Computed properties of HgGa4P4Te (R3m)

This crystal was modelled from HgIn4P4S (R3m; itself a constructed crystal) by replacing S by Te, then replacing In by Ga.

How was it computed?
r2SCAN: meta-GGA DFT (our DFT code), gave the structure
HSE06: hybrid DFT (our DFT code), relaxed for itself
PBEsol: plane-wave DFT (our DFT code), relaxed for itself

Computing times, on virtual CPUs of a shared AMD EPYC server
Method | k-points | One run
r2SCAN (our DFT code) | 8×8×8 | 2.8 min on 1 CPU
r2SCAN (VASP) | 8×8×8 | not given
PBEsol (our DFT code) | 8×8×8 | 98 s on 1 CPU
MS0 (VASP) | 8×8×8 | not given
SCAN (VASP) | 8×8×8 | not given
HSE06 (our DFT code) | 8×8×8 | 97 s on 16 CPUs
One run is the wall time to compute the 10-atom cell from scratch, at fixed geometry with those k-points, plus any analysis of its bands, orbitals and charges, which differs between methods.

Spin-orbit coupling is left out of the properties listed below, though the crystal holds Hg and Te. The formation energy's elemental references include orthorhombic P. The density of states is a broadened average over interpolated bands, and can be 20% or more from the value at the Fermi level itself.

Where are the atoms?
data_HgGa4P4Te
_symmetry_space_group_name_H-M 'R3m'
_symmetry_Int_Tables_number 160
_cell_length_a 3.944
_cell_length_b 3.944
_cell_length_c 50.357
_cell_angle_alpha 90
_cell_angle_beta 90
_cell_angle_gamma 120
loop_
_atom_site_label
_atom_site_fract_x
_atom_site_fract_y
_atom_site_fract_z
P1 0 0 0.9447
P2 0 0 0.7589
P3 0 0 0.5495
P4 0 0 0.1543
Te1 0 0 0.359
Ga1 0 0 0.806
Ga2 0 0 0.5966
Ga3 0 0 0.4109
Ga4 0 0 0.2013
Hg1 0 0 0.993

What does the calculation predict?
Band gap (eV): r2SCAN gives 0.03, HSE06 gives 0.37, PBEsol gives 0.00
Formation energy (eV/atom): r2SCAN gives −0.363, HSE06 gives −0.372, PBEsol gives −0.271
Volume per atom (Å³): r2SCAN gives 22.62, HSE06 gives 22.73, PBEsol gives 22.38
Density of states at E_F (states/eV per atom): PBEsol gives 0.08

The r2SCAN gap is so narrow that the bands may be crossed or inverted.

What is known of its stability?
At 0 K, the machine-learned potential MACE-MPA-0 finds no imaginary vibration in a supercell of 40 atoms.